Relaxed structures: amorphous SiO2/HfO2 with an oxide layer of 75% B and 25% Sc

Each slab has the added oxide between SiO2 below and HfO2 above. Learned potentials melted, quenched and relaxed it. DFT then relaxed only its middle, for up to 12 steps.

A slab (B6Hf24O108Sc2Si24), relaxed in r2SCAN:
164
Lattice="10.5 0 0 0 10.5 0 0 0 29" pbc="T T F"
O 3.771 7.743 5.407
O 9.585 5.311 5.511
O 9.465 2.635 5.634
O 9.933 0.17 5.685
O 1.26 6.575 5.684
O 5.697 9.625 5.688
O 1.648 9.165 5.785
O 7.476 1.032 6.048
Si 2.315 7.725 6.103
O 9.752 8.157 6.064
Si 10.224 6.617 6.249
O 6.062 6.858 6.178
Si 5.131 8.196 6.194
Si 9.016 1.282 6.402
O 4.958 1.707 6.384
Si 9.757 3.975 6.439
Si 0.182 9.459 6.401
Si 6.038 0.501 6.511
O 5.662 4.224 6.753
O 0.708 3.971 7.156
Si 4.71 3.021 7.322
O 3.136 3.356 7.35
Si 5.891 5.716 7.352
O 8.655 4.036 7.627
O 2.402 7.455 7.714
O 9.818 6.382 7.82
O 4.741 8.423 7.765
O 9.345 1.273 8.022
O 0.458 9.829 7.977
O 6.136 0.165 8.07
Si 1.774 3.389 8.221
O 4.539 5.926 8.244
O 7.151 5.95 8.341
Si 8.667 5.42 8.461
Si 3.788 7.325 8.52
O 1.317 1.88 8.652
Si 0.189 0.711 8.811
O 5.104 2.772 8.867
O 2.022 4.211 9.579
Si 6.015 10.298 9.613
O 8.977 5.047 9.998
O 3.466 7.754 10.03
O 6.918 9.058 10.02
O 4.486 10.141 10.09
Si 5.574 2.493 10.338
O 0.229 0.471 10.394
O 6.426 1.188 10.456
Si 3.664 9.055 10.993
O 2.34 2.042 11.094
Si 1.856 3.613 11.102
B 7.562 8.662 11.2
O 2.337 9.849 11.414
Si 1.455 0.707 11.464
O 5.231 3.414 11.524
O 0.293 3.72 11.457
Si 9.366 4.533 11.503
O 8.763 9.219 11.505
O 5.005 6.013 11.677
O 8.224 3.497 12.046
O 2.894 4.406 12.038
O 6.969 7.749 12
O 8.411 0.928 12.253
O 4.497 8.553 12.276
Si 4.449 4.655 12.355
O 9.458 5.838 12.403
Si 5.521 7.31 12.544
B 8.855 10.165 12.534
O 0.872 0.975 12.908
Si 8.245 2.268 13.164
B 10.263 6.304 13.449
O 9.344 9.872 13.737
O 0.933 5.74 13.753
O 4.815 4.673 13.909
O 6.94 2.165 14.047
O 9.564 2.534 14.063
O 5.63 6.889 14.09
O 9.738 7.363 14.124
Si 0.47 1.789 14.267
O 1.617 2.85 14.63
O 4.711 1.999 14.716
B 5.489 5.642 14.691
Si 10.085 8.801 14.732
O 1.226 9.079 14.739
B 5.993 1.641 14.968
O 0.442 0.679 15.435
Sc 1.161 4.729 15.418
B 1.523 10.246 15.39
O 2.688 0.155 15.931
Sc 3.258 2.284 15.91
O 5.939 5.366 15.898
O 6.351 0.855 16.015
O 9.527 9.041 16.184
O 10.017 4.67 16.339
O 2.804 4.281 16.519
O 4.038 1.675 17.694
O 8.361 1.322 17.839
O 8.034 6.727 17.829
O 1.179 9.128 17.762
Hf 9.795 10.211 17.764
Hf 6.375 0.193 17.904
O 1.005 1.191 17.931
Hf 6.285 5.629 17.883
O 4.488 6.777 17.876
O 7.825 9.394 17.904
O 4.626 9.596 17.937
O 1.109 6.222 17.969
Hf 9.56 5.357 18.095
Hf 2.738 10.402 18.125
Hf 3.017 5.361 18.243
O 7.689 4.224 18.385
O 4.905 4.309 18.62
O 10.021 3.708 19.185
Hf 8.245 2.532 19.346
Hf 4.336 2.604 19.417
O 2.542 3.722 19.354
Hf 1.056 7.806 19.366
Hf 7.969 8.036 19.445
O 9.812 9.025 19.424
Hf 0.991 2.388 19.486
Hf 4.613 8.101 19.468
O 6.253 1.62 19.556
O 2.781 9.021 19.659
O 6.292 6.596 19.816
O 6.288 9.202 19.806
O 2.794 1.192 19.905
O 2.811 6.522 19.939
O 9.776 6.537 19.881
O 9.796 1.261 19.979
O 1.03 2.436 21.549
O 4.536 2.435 21.543
O 8.035 2.437 21.546
O 1.036 7.687 21.559
O 4.537 7.688 21.559
O 8.039 7.69 21.56
O 1.037 5.161 21.747
O 4.537 5.161 21.742
O 8.036 5.164 21.748
O 1.035 10.409 21.746
O 4.535 10.408 21.746
O 8.035 10.409 21.753
Hf 2.785 1.025 22.029
Hf 6.285 1.024 22.031
Hf 9.784 1.027 22.035
Hf 2.787 6.278 22.04
Hf 6.286 6.279 22.039
Hf 9.787 6.279 22.041
Hf 1.035 3.69 23.133
Hf 4.535 3.688 23.128
Hf 8.034 3.688 23.131
Hf 1.035 8.943 23.142
Hf 4.535 8.943 23.143
Hf 8.035 8.941 23.146
O 2.786 2.397 23.498
O 6.284 2.394 23.5
O 9.782 2.396 23.506
O 2.785 7.649 23.513
O 6.287 7.646 23.515
O 9.788 7.649 23.516
O 2.787 4.837 23.561
O 6.283 4.836 23.56
O 9.785 4.837 23.561
O 2.785 10.092 23.564
O 6.282 10.09 23.567
O 9.786 10.092 23.567

A slab (B6Hf24O108Sc2Si24), relaxed in r2SCAN:
164
Lattice="10.5 0 0 0 10.5 0 0 0 29" pbc="T T F"
O 0.125 0.099 5.401
O 0.422 7.996 5.458
O 2.744 9.601 5.608
O 8.546 9.056 5.705
O 8.246 1.367 5.825
Si 1.164 9.407 5.867
O 7.656 3.997 6.01
O 8.871 6.288 5.968
Si 9.131 0.048 6.107
Si 9.46 7.758 6.188
O 6.388 6.367 6.545
O 4.395 0.877 6.557
O 4.925 8.612 6.622
Si 7.702 5.45 6.744
Si 7.792 2.586 6.815
Si 3.871 9.848 6.792
O 3.899 6.18 7.265
Si 5.206 7.167 7.305
O 3.931 3.467 7.369
O 6.352 2.299 7.468
O 1.158 9.436 7.478
Si 4.771 2.083 7.601
O 9.299 10.493 7.737
O 9.624 7.905 7.824
O 8.867 2.793 8.026
Si 3.706 4.853 8.201
O 7.91 5.144 8.35
Si 10.282 9.322 8.284
O 3.472 9.816 8.38
O 2.251 5.004 8.899
O 5.641 7.363 8.87
O 4.45 1.598 9.114
Si 8.786 3.986 9.137
O 10.335 4.253 9.217
O 4.817 4.965 9.401
Si 3.993 0.134 9.657
O 0.27 9.714 9.83
Si 1.036 5.027 9.874
Si 5.12 6.395 10.129
O 0.484 6.535 10.122
O 5.339 10.039 10.326
O 8.121 3.853 10.592
O 2.781 0.02 10.699
O 0.846 1.694 10.689
Si 1.157 0.103 10.913
O 3.746 6.795 10.961
O 1.438 4.219 11.218
O 6.276 6.317 11.289
O 7.698 9.646 11.512
Si 0.066 6.83 11.651
Si 6.105 9.905 11.721
Si 0.9 2.824 11.848
O 9.882 8.251 11.895
Si 8.748 4.162 12.049
O 9.593 5.615 12.161
O 9.863 3.023 12.334
Si 3.005 6.486 12.412
O 1.428 6.752 12.441
O 5.62 8.555 12.458
O 0.971 10.359 12.515
Si 8.608 8.884 12.632
O 5.811 0.663 12.69
Si 6.355 7.135 12.688
O 3.389 5.075 13.036
O 1.857 2.451 13.123
O 7.74 4.412 13.246
O 7.885 7.458 13.156
B 4.844 1.129 13.533
O 3.39 7.645 13.495
O 4.74 2.398 13.885
O 8.717 9.845 13.889
O 3.846 0.22 14.036
O 5.696 6.546 14.036
Sc 1.547 0.688 14.187
Sc 3.234 3.558 14.261
Hf 8.866 5.53 14.555
Si 4.406 7.295 14.672
O 10.328 1.482 15.002
O 9.865 3.877 15.023
B 3.728 9.732 15.003
O 10.389 6.776 15.085
B 9.533 2.604 15.249
O 4.68 8.778 15.323
O 2.529 9.766 15.645
Hf 8.868 0.061 15.728
O 3.783 6.193 15.698
O 8.314 2.211 15.86
O 2.489 2.656 15.935
O 7.744 5.846 16.029
O 10.268 9.256 16.088
Si 0.06 7.697 16.371
O 7.272 9.702 16.578
B 4.098 6.064 17.023
O 1.408 7.714 17.321
O 4.37 4.83 17.504
O 9.534 7.198 17.587
O 1.321 0.535 17.683
O 3.837 0.623 17.702
B 6.918 9.074 17.68
O 9.104 0.745 17.779
Hf 2.462 2.23 17.822
O 9.356 4.143 17.812
O 4.14 7.255 17.767
Hf 2.493 9.413 17.804
O 6.826 4.144 17.896
O 6.925 7.713 17.927
Hf 8.07 2.53 17.957
Hf 7.889 5.855 17.998
O 1.974 4.31 18.406
O 6.245 9.645 18.774
O 6.331 2.08 18.998
Hf 5.256 4.136 19.172
B 2.318 5.347 19.23
Hf 10.39 0.491 19.252
Hf 4.993 0.679 19.301
O 0.973 2.287 19.341
Hf 5.316 7.708 19.291
Hf 0.04 4.101 19.375
Hf 10.444 7.682 19.358
O 1.183 9.292 19.397
O 6.21 5.914 19.518
O 3.827 2.468 19.603
O 3.842 9.284 19.647
O 1.185 5.99 19.685
O 9.02 2.435 19.784
O 3.554 5.612 19.769
O 9.087 5.894 19.779
O 9.167 9.266 19.791
O 4.946 0.601 21.403
O 10.198 0.602 21.415
O 4.946 4.108 21.408
O 10.197 4.104 21.416
O 4.945 7.6 21.405
O 10.198 7.599 21.415
O 2.419 0.6 21.601
O 7.67 0.602 21.605
O 2.416 4.104 21.595
O 7.671 4.103 21.605
O 2.416 7.598 21.601
O 7.67 7.602 21.607
Hf 3.535 2.353 21.883
Hf 8.788 2.352 21.895
Hf 3.536 5.852 21.888
Hf 8.788 5.854 21.899
Hf 3.534 9.35 21.885
Hf 8.786 9.352 21.897
Hf 0.953 0.6 22.996
Hf 6.196 0.6 22.989
Hf 0.954 4.101 22.997
Hf 6.2 4.102 22.993
Hf 0.951 7.599 22.999
Hf 6.195 7.601 22.993
O 2.1 2.354 23.412
O 4.903 2.353 23.357
O 7.344 2.352 23.417
O 10.157 2.352 23.37
O 2.1 5.847 23.419
O 4.902 5.86 23.366
O 7.343 5.85 23.421
O 10.155 5.857 23.375
O 2.101 9.348 23.418
O 4.903 9.353 23.358
O 7.345 9.352 23.421
O 10.159 9.353 23.368

A slab (B6Hf24O108Sc2Si24), relaxed in r2SCAN:
164
Lattice="10.5 0 0 0 10.5 0 0 0 29" pbc="T T F"
O 7.008 1.477 5.443
O 7.602 4.289 5.476
O 7.91 9.407 5.528
O 3.692 1.853 5.643
O 3.615 4.779 5.743
O 8.846 6.849 5.701
O 2.352 7.379 5.818
O 5.194 10.15 5.847
O 0.074 8.82 6.051
O 2.514 9.981 6.145
Si 6.789 10.482 6.087
Si 7.038 2.917 6.213
Si 7.943 5.652 6.348
Si 9.007 8.393 6.254
Si 3.836 0.393 6.397
Si 3.943 3.288 6.397
Si 1.629 8.667 6.539
Si 2.973 6.073 6.566
O 6.534 6.389 6.66
O 5.534 3.272 6.753
O 1.665 5.462 7.317
O 8.116 2.613 7.378
O 2.869 3.189 7.627
O 4.109 6.675 7.572
O 8.678 5.124 7.712
O 6.96 10.434 7.708
O 0.127 3.354 7.931
O 8.649 8.45 7.852
O 3.984 0.674 8.002
Si 5.672 6.67 7.991
Si 1.584 4.051 8.095
Si 9.042 3.619 8.226
O 1.655 8.47 8.165
Si 7.398 9.168 8.628
O 6.181 8.06 8.687
O 5.913 5.393 8.96
Si 3.726 0.608 9.567
O 1.761 4.431 9.658
Si 1.575 9.043 9.658
O 2.243 0.009 9.793
O 8.825 3.413 9.814
O 0.041 9.19 10.12
O 7.93 9.669 10.057
O 3.775 2.049 10.277
O 4.882 10.184 10.284
Si 6.03 5.031 10.549
O 2.504 8.057 10.58
O 9.606 1.115 10.669
O 5.948 3.422 10.762
Si 9.335 10.039 10.784
O 7.493 5.596 10.906
O 10.238 5.702 10.923
Si 9.431 2.64 11.115
Si 1.014 4.684 11.055
Si 4.729 2.606 11.47
O 0.37 3.266 11.534
O 4.908 5.653 11.568
Si 8.834 5.947 11.7
Si 5.14 10.237 11.895
O 8.716 7.517 11.984
O 2.086 5.326 12.067
Si 2.789 8.271 12.154
O 5.28 1.301 12.288
O 8.454 2.804 12.418
O 3.911 3.564 12.448
O 9.271 9.747 12.377
O 3.769 9.546 12.541
Si 3.63 5.207 12.629
O 6.231 9.294 12.607
O 1.375 8.537 12.833
B 9.196 8.467 12.821
O 3.661 7.106 12.937
O 8.792 5.073 13.074
B 8.276 3.829 13.313
Sc 5.293 8.092 13.796
O 9.581 8.162 14.091
O 3.475 5.017 14.336
O 7.547 3.624 14.451
O 6.618 6.809 14.672
Hf 1.16 8.337 14.78
B 2.529 5.413 15.214
O 1.957 6.634 15.22
O 2.6 9.577 15.367
O 9.735 5.624 15.707
O 4.874 8.892 15.71
Sc 8.806 7.29 15.769
Si 6.92 3.595 15.923
B 6.398 6.376 15.936
O 5.924 2.367 16.135
B 3.734 9.612 16.059
O 6.012 5.061 16.245
O 2.022 4.556 16.265
O 10.424 8.446 16.312
B 2.526 3.348 16.862
O 6.797 7.247 16.941
O 1.737 2.288 16.97
O 8 3.706 17.114
O 3.933 10.223 17.331
O 3.788 3.409 17.425
Hf 0.042 5.267 17.404
O 1.343 10.235 17.799
Hf 5.092 1.63 17.855
O 4.331 6.823 17.87
O 9.27 6.918 17.859
Hf 5.398 8.642 17.916
O 9.359 10.326 17.964
O 6.419 0.1 18.098
Hf 0.228 1.492 18.159
O 10.181 3.476 18.21
O 1.336 6.613 18.21
Hf 5.046 4.853 18.322
Hf 0.177 8.632 18.294
O 6.106 3.019 18.829
Hf 8.161 3.573 19.156
O 6.76 5.355 19.2
O 6.807 8.475 19.321
Hf 8.022 6.852 19.425
Hf 2.892 7.036 19.392
Hf 7.979 10.282 19.355
Hf 2.611 10.465 19.39
O 4.128 1.3 19.617
O 4.133 8.727 19.628
O 8.836 1.678 19.653
O 1.61 8.634 19.74
O 1.226 1.374 19.759
O 3.879 5.249 19.831
O 9.262 5.2 19.825
O 9.278 8.633 19.861
O 2.833 3.4 21.481
O 8.082 3.389 21.481
O 2.832 6.908 21.484
O 8.082 6.892 21.485
O 2.833 10.406 21.487
O 8.082 10.389 21.487
O 0.112 3.397 21.683
O 5.362 3.397 21.677
O 0.11 6.901 21.684
O 5.362 6.9 21.679
O 0.112 10.399 21.683
O 5.362 10.397 21.68
Hf 4.247 1.647 21.966
Hf 9.498 1.646 21.968
Hf 4.25 5.149 21.962
Hf 9.5 5.146 21.968
Hf 4.245 8.649 21.969
Hf 9.496 8.649 21.971
Hf 1.587 3.399 23.069
Hf 6.835 3.392 23.067
Hf 1.584 6.902 23.071
Hf 6.833 6.892 23.07
Hf 1.582 10.402 23.074
Hf 6.831 10.392 23.071
O 8.127 1.64 23.439
O 2.88 1.655 23.442
O 8.132 5.136 23.44
O 2.883 5.152 23.435
O 8.127 8.637 23.445
O 2.878 8.653 23.444
O 5.686 1.645 23.494
O 0.437 1.651 23.499
O 5.689 5.145 23.491
O 0.442 5.151 23.494
O 5.685 8.645 23.497
O 0.435 8.654 23.5

A slab (B6Hf24O108Sc2Si24), relaxed in r2SCAN:
164
Lattice="10.5 0 0 0 10.5 0 0 0 29" pbc="T T F"
O 9.705 2.914 5.435
O 0.666 5.363 5.353
O 2.442 7.147 5.723
O 4.953 0.424 5.793
O 10.183 0.298 5.862
O 7.594 1.298 5.873
O 0.193 8.203 5.959
O 2.316 9.972 5.96
Si 9.18 1.547 6.212
Si 10.303 4.247 6.168
O 4.221 5.457 6.201
Si 0.956 6.766 6.176
O 5.508 2.968 6.329
O 4.506 8.368 6.421
Si 0.749 9.684 6.425
Si 6.073 1.426 6.476
O 6.653 5.391 6.466
Si 3.874 9.891 6.496
O 9.153 5.271 6.627
Si 3.725 6.947 6.659
Si 5.353 4.503 6.846
O 0.578 3.699 7.49
Si 7.882 5.614 7.472
O 9.308 1.839 7.81
O 0.909 6.389 7.775
O 6.154 0.969 8.041
O 7.91 7.113 8.122
O 0.769 9.697 8.058
O 3.804 10.355 8.06
O 3.369 6.848 8.255
O 5.13 4.514 8.467
Si 10.492 2.656 8.585
O 7.689 4.542 8.693
Si 4.909 0.551 9.01
O 1.204 1.643 8.963
Si 2.011 6.292 8.961
Si 0.915 0.09 9.404
Si 6.308 4.729 9.559
Si 7.69 7.129 9.725
O 1.909 4.873 9.758
O 10.132 3.477 9.928
O 1.627 7.406 10.044
O 5.452 9.868 9.974
O 6.333 6.276 10.078
O 4.619 1.707 10.152
O 7.693 8.634 10.214
O 10.028 0.127 10.268
O 8.934 6.425 10.427
O 2.051 9.968 10.374
O 6.227 3.657 10.728
Si 0.78 4.263 10.779
Si 6.663 9.586 10.978
Si 2.161 8.495 11.078
O 7.596 0.376 11.322
Si 5.17 2.627 11.422
O 3.664 8.166 11.547
Si 9.19 0.374 11.624
O 0.175 5.346 11.781
O 1.444 3.236 11.853
O 3.913 3.41 12.037
Si 9.194 5.961 11.954
O 6.105 8.847 12.299
O 9.512 1.795 12.351
O 1.201 8.39 12.354
O 8.108 4.928 12.477
O 5.992 2.177 12.761
Si 4.577 8.644 12.795
O 9.572 9.828 12.791
Si 2.615 3.827 12.886
O 9.305 7.251 12.911
Sc 8.018 3.111 13.094
O 2.634 5.414 13.213
Si 10.336 8.458 13.181
O 4.083 10.118 13.227
O 1.931 0.454 13.751
Hf 0.524 1.924 13.882
B 3.219 0.311 14
O 4.482 7.618 14.031
O 2.195 3.038 14.22
O 9.74 3.469 14.359
O 4.806 4.437 14.592
O 0.228 8.395 14.73
Hf 3.684 5.993 14.759
Sc 5.403 2.624 14.87
O 7.347 2.712 14.963
O 3.909 0.924 15.137
O 10.148 1.179 15.497
Hf 9.044 2.733 16.113
O 2.208 6.445 16.153
B 3.628 0.398 16.401
Hf 0.516 7.479 16.398
O 9.151 6.666 16.537
O 2.473 10.138 16.484
O 6.769 6.877 16.76
B 7.992 7.44 16.799
O 5.357 3.318 16.928
B 4.187 3.997 17.036
O 2.91 3.688 17.236
O 4.411 5.441 17.163
B 1.374 10.292 17.236
O 4.447 0.518 17.429
O 8.183 8.713 17.373
O 0.533 9.199 17.404
O 8.11 1.38 17.478
O 10.477 3.569 17.496
O 7.947 4.049 17.482
O 0.853 0.89 17.842
Hf 6.346 5.155 17.89
Hf 9.44 0.048 18.112
Hf 2.522 5.529 18.244
O 0.673 6.369 18.229
Hf 9.533 5.194 18.315
O 7.856 6.308 18.985
Hf 0.918 2.502 19.296
Hf 7.616 2.527 19.309
O 3.61 6.89 19.298
Hf 7.501 8.243 19.348
Hf 4.303 0.549 19.421
O 9.538 1.49 19.535
O 6.072 1.417 19.596
O 2.607 1.506 19.593
O 6.238 4.18 19.611
O 2.029 4.251 19.672
O 3.067 9.207 19.747
O 9.102 9.352 19.699
O 9.408 4.032 19.847
O 5.819 9.196 19.763
B 3.668 8.009 20.021
O 0.671 2.779 21.429
O 4.174 2.777 21.424
O 7.672 2.781 21.424
O 0.679 8.03 21.411
O 4.174 8.028 21.422
O 7.673 8.03 21.415
O 0.677 0.059 21.608
O 4.178 0.056 21.621
O 7.675 0.058 21.615
O 0.679 5.304 21.613
O 4.176 5.304 21.614
O 7.676 5.308 21.612
Hf 2.427 4.189 21.908
Hf 5.926 4.191 21.903
Hf 9.425 4.193 21.909
Hf 2.426 9.441 21.9
Hf 5.927 9.442 21.905
Hf 9.426 9.445 21.894
Hf 0.675 1.524 23.009
Hf 4.177 1.527 23.01
Hf 7.676 1.529 23.008
Hf 0.679 6.781 22.997
Hf 4.178 6.775 23.005
Hf 7.677 6.78 23
O 2.422 0.379 23.428
O 5.929 0.379 23.436
O 9.428 0.381 23.425
O 2.426 2.821 23.384
O 5.924 2.822 23.379
O 9.419 2.825 23.386
O 2.429 5.631 23.43
O 5.927 5.629 23.428
O 9.428 5.636 23.427
O 2.421 8.073 23.375
O 5.929 8.07 23.377
O 9.427 8.076 23.365

A slab (B6Hf24O108Sc2Si24), relaxed in r2SCAN:
164
Lattice="10.5 0 0 0 10.5 0 0 0 29" pbc="T T F"
O 6.724 8.22 5.232
O 9.567 7.525 5.254
O 1.742 6.793 5.709
O 4.538 7.1 5.753
Si 8.147 7.855 6.022
Si 0.199 6.823 6.232
Si 5.357 8.448 6.171
O 7.968 3.675 6.402
O 10.166 5.298 6.481
Si 3.17 6.574 6.482
O 4.016 9.436 6.513
O 6.979 1.038 6.694
O 5.403 3.307 6.682
O 3.407 5.007 6.733
O 8.493 9.266 6.804
O 7.877 6.436 6.866
Si 6.842 2.643 7.03
Si 8.683 5.002 7.088
O 6.141 8.973 7.528
Si 7.304 10.127 7.515
Si 4.506 4.257 7.649
O 0.11 7.643 7.634
O 3.148 7.397 7.886
Si 3.329 9.028 7.961
O 1.824 9.548 8.211
O 6.963 2.756 8.64
O 5.345 5.358 8.562
O 3.683 3.305 8.66
O 8.854 4.557 8.661
Si 0.592 8.653 8.798
O 7.638 0.006 9.042
O 9.391 1.949 9.287
O 4.172 9.455 9.277
O 10.077 9.801 9.281
Si 8.348 3.212 9.437
Si 9.039 0.414 9.764
O 0.986 7.563 9.906
Si 5.313 5.798 10.139
Si 3.667 3.272 10.276
O 4.645 7.22 10.486
O 6.818 5.961 10.707
Si 4.3 8.783 10.742
O 4.479 4.574 10.842
O 4.147 1.848 10.978
O 2.168 3.1 10.978
O 8.177 3.476 11.03
O 9.22 6.833 11.177
Si 0.264 7.264 11.302
O 8.988 0.302 11.356
O 5.33 9.742 11.521
O 2.988 8.706 11.71
O 1.792 0.492 11.816
Si 7.717 6.81 11.765
Si 2.736 1.801 11.853
O 1.118 6.11 12.029
O 7.269 8.314 12.037
O 0.384 8.683 12.053
Si 1.752 9.463 12.388
Si 8.515 3.505 12.63
Si 6.309 9.396 12.764
Si 8.812 0.523 12.948
O 9.786 4.466 12.939
O 8.971 2.091 13.209
Si 0.717 5.137 13.241
O 7.594 6.132 13.214
O 7.307 0.052 13.294
O 3.043 2.124 13.417
O 7.154 3.883 13.465
O 1.877 4.107 13.523
B 6.751 5.167 13.706
B 2.972 3.416 13.894
O 9.941 10.316 13.864
O 5.35 8.974 13.993
O 1.714 9.485 14.038
O 5.641 5.574 14.375
B 0.641 10.364 14.53
O 0.59 6.073 14.585
O 3.971 3.927 14.651
B 4.348 5.274 14.743
O 3.494 6.225 15.16
O 4.617 0.681 15.406
O 0.975 0.64 15.542
Si 5.183 9.675 15.479
B 10.233 5.539 15.573
Sc 2.273 7.592 15.769
O 9.17 6.369 15.881
O 0.002 4.394 16.188
O 3.746 9.03 16.208
O 6.574 9.358 16.233
Sc 2.842 0.73 16.264
O 0.164 8.224 16.33
B 9.51 7.496 16.544
O 2.616 2.146 17.67
O 8.81 7.838 17.697
O 2.243 7.484 17.785
O 8.787 2.625 18.012
O 1.952 10.158 18.015
O 5.496 2.561 18.09
O 5.423 5.033 18.117
O 5.396 7.802 18.101
O 8.953 10.302 18.107
Hf 10.455 3.929 18.182
O 1.945 4.745 18.181
O 8.785 5.12 18.195
Hf 7.029 9.132 18.185
O 5.276 10.319 18.221
Hf 0.121 9.17 18.278
Hf 3.772 3.713 18.441
Hf 7.13 3.765 18.521
Hf 3.731 8.902 18.455
O 0.333 2.321 19.427
Hf 2.017 1.163 19.534
Hf 8.945 1.23 19.543
Hf 1.957 6.301 19.522
O 0.185 7.599 19.518
Hf 5.446 1.209 19.635
Hf 5.44 6.443 19.587
Hf 8.889 6.506 19.612
O 7.237 7.635 19.716
O 3.625 7.537 19.926
O 3.669 2.383 19.956
O 7.203 2.379 19.965
O 0.138 5.094 19.988
O 3.69 5.054 20.037
O 0.221 10.355 20.012
O 7.171 10.368 19.963
O 7.136 5.099 20.089
O 3.605 10.299 20.059
O 1.918 0.98 21.71
O 5.43 0.981 21.707
O 8.923 0.987 21.707
O 1.927 6.23 21.702
O 5.422 6.232 21.705
O 8.922 6.235 21.702
O 1.924 3.7 21.898
O 5.423 3.702 21.895
O 8.923 3.707 21.902
O 1.921 8.953 21.899
O 5.422 8.954 21.904
O 8.922 8.957 21.898
Hf 0.174 4.819 22.185
Hf 3.673 4.818 22.185
Hf 7.172 4.821 22.185
Hf 0.172 10.072 22.191
Hf 3.672 10.067 22.19
Hf 7.172 10.073 22.192
Hf 1.922 2.233 23.293
Hf 5.424 2.235 23.289
Hf 8.923 2.234 23.294
Hf 1.921 7.48 23.288
Hf 5.421 7.481 23.291
Hf 8.921 7.485 23.287
O 0.17 0.939 23.668
O 3.675 0.938 23.66
O 7.177 0.94 23.667
O 0.174 3.382 23.717
O 3.673 3.38 23.715
O 7.17 3.383 23.714
O 0.175 6.188 23.656
O 3.673 6.186 23.66
O 7.171 6.189 23.659
O 0.17 8.63 23.715
O 3.669 8.628 23.718
O 7.173 8.631 23.717

A slab (B6Hf24O108Sc2Si24), relaxed in r2SCAN:
164
Lattice="10.5 0 0 0 10.5 0 0 0 29" pbc="T T F"
O 8.241 4.316 5.349
O 5.349 4.508 5.481
O 0.232 5.026 5.468
O 10.277 2.437 5.87
O 2.716 5.594 5.882
O 0.695 7.567 5.939
Si 9.689 3.949 6.054
O 0.072 10.287 6.117
Si 6.854 4.629 6.164
O 8.18 1.117 6.311
Si 1.188 6.043 6.286
O 2.595 9.152 6.298
Si 3.985 4.705 6.407
O 5.634 1.477 6.53
O 3.477 3.138 6.646
Si 0.996 9.025 6.605
Si 9.772 1.103 6.669
O 6.851 6.189 6.673
O 5.046 8.304 7.11
Si 7.044 1.832 7.226
Si 4.295 1.884 7.343
O 6.988 3.467 7.315
Si 3.743 9.258 7.447
Si 5.669 6.847 7.613
O 3.729 0.395 7.66
O 9.613 4.097 7.682
O 4.532 5.652 7.658
O 0.929 5.877 7.897
O 0.747 9.041 8.216
O 9.845 1.242 8.32
O 7.288 1.22 8.722
O 4.702 2.615 8.727
Si 10.188 5.199 8.72
O 3.22 8.6 8.84
O 8.946 6.193 9.005
O 6.398 7.083 9.038
Si 8.704 1.713 9.427
Si 1.733 8.334 9.463
Si 7.756 6.799 9.941
O 8.264 3.223 9.956
O 0.385 4.498 9.958
Si 4.278 3.384 10.088
O 3.057 4.481 10.175
O 1.667 6.804 10.192
O 5.657 4.103 10.477
O 9.369 0.987 10.683
Si 1.668 5.198 10.681
O 8.218 8.155 10.751
O 1.529 9.257 10.768
Si 7.208 4.024 10.921
O 7.571 5.608 11.036
O 3.89 2.173 11.058
Si 9.767 0.916 12.237
O 1.255 4.772 12.21
O 7.249 3.297 12.349
Si 8.448 8.642 12.309
Si 1.911 9.719 12.261
O 3.36 10.46 12.274
Si 3.904 1.473 12.493
O 8.609 10.248 12.627
O 0.643 0.156 12.69
O 10.058 2.463 12.693
O 9.685 7.89 13.047
O 5.385 1.626 13.131
O 7.207 7.91 13.1
Si 0.136 3.964 13.175
O 2.766 2.224 13.341
O 2.022 8.639 13.478
Si 6.52 2.682 13.641
O 9.385 4.888 13.553
O 4.877 8.053 13.661
B 6.098 7.581 13.87
Sc 8.662 6.517 14.378
O 1.028 3.666 14.521
O 5.807 3.907 14.457
O 7.654 2.013 14.565
Sc 0.206 8.633 14.749
Si 2.303 2.748 14.783
O 6.463 6.69 14.883
Hf 3.576 8.881 14.96
O 4.233 0.15 15.102
B 4.785 4.264 15.284
O 0.106 6.691 15.309
O 3.716 3.343 15.442
O 8.639 8.239 15.528
O 9.475 10.402 15.531
O 2.059 1.593 15.874
O 4.745 5.39 15.999
O 1.754 9.337 15.958
B 8.591 9.448 16.042
B 5.604 6.525 16.113
O 4.79 7.792 16.298
Hf 8.138 1.509 16.401
B 10.4 5.925 16.442
Hf 4.199 1.383 16.688
O 6.176 1.776 16.861
O 0.861 5.072 16.888
O 9.14 5.954 17.049
O 7.638 9.914 16.979
Hf 1.063 0.279 17.236
O 10.018 1.628 17.315
O 6.455 6.565 17.342
O 4.726 10.117 17.645
O 8.127 3.205 17.65
Hf 5.992 8.505 17.899
O 10.176 9.359 17.856
O 4.48 3.094 18.048
O 2.732 1.127 18.212
O 1.016 7.276 18.399
Hf 6.375 2.726 18.747
Hf 1.201 5.384 18.778
Hf 8.038 6.026 18.75
B 0.607 8.539 18.791
O 1.121 3.18 18.865
O 1.768 9.476 18.863
Hf 9.648 2.733 19.016
O 7.661 8.106 19.064
O 7.704 1.185 19.159
Hf 8.812 9.915 19.333
Hf 3.042 2.923 19.409
O 6.81 4.597 19.403
O 2.985 4.862 19.435
Hf 3.63 10.038 19.372
O 9.805 4.864 19.59
O 4.888 8.456 19.599
O 10.2 0.985 19.85
O 4.719 1.313 19.868
O 10.224 8.479 19.927
O 3.566 2.976 21.455
O 8.816 2.97 21.455
O 3.565 6.471 21.455
O 8.815 6.474 21.455
O 3.564 9.97 21.453
O 8.814 9.972 21.456
O 6.094 6.473 21.65
O 0.846 2.971 21.651
O 6.094 2.971 21.653
O 0.844 6.467 21.652
O 0.842 9.97 21.651
O 6.095 9.972 21.652
Hf 4.982 1.221 21.936
Hf 10.231 1.221 21.937
Hf 4.98 4.722 21.938
Hf 10.23 4.719 21.938
Hf 4.98 8.222 21.937
Hf 10.229 8.218 21.937
Hf 2.318 2.97 23.041
Hf 7.568 2.971 23.042
Hf 2.318 6.468 23.041
Hf 7.566 6.471 23.04
Hf 2.317 9.969 23.038
Hf 7.568 9.971 23.042
O 3.614 1.222 23.406
O 8.865 1.224 23.413
O 3.614 4.724 23.413
O 8.862 4.722 23.41
O 3.615 8.221 23.412
O 8.866 8.221 23.413
O 1.173 1.221 23.464
O 6.422 1.221 23.467
O 1.171 4.719 23.468
O 6.421 4.723 23.465
O 1.173 8.219 23.462
O 6.423 8.224 23.464
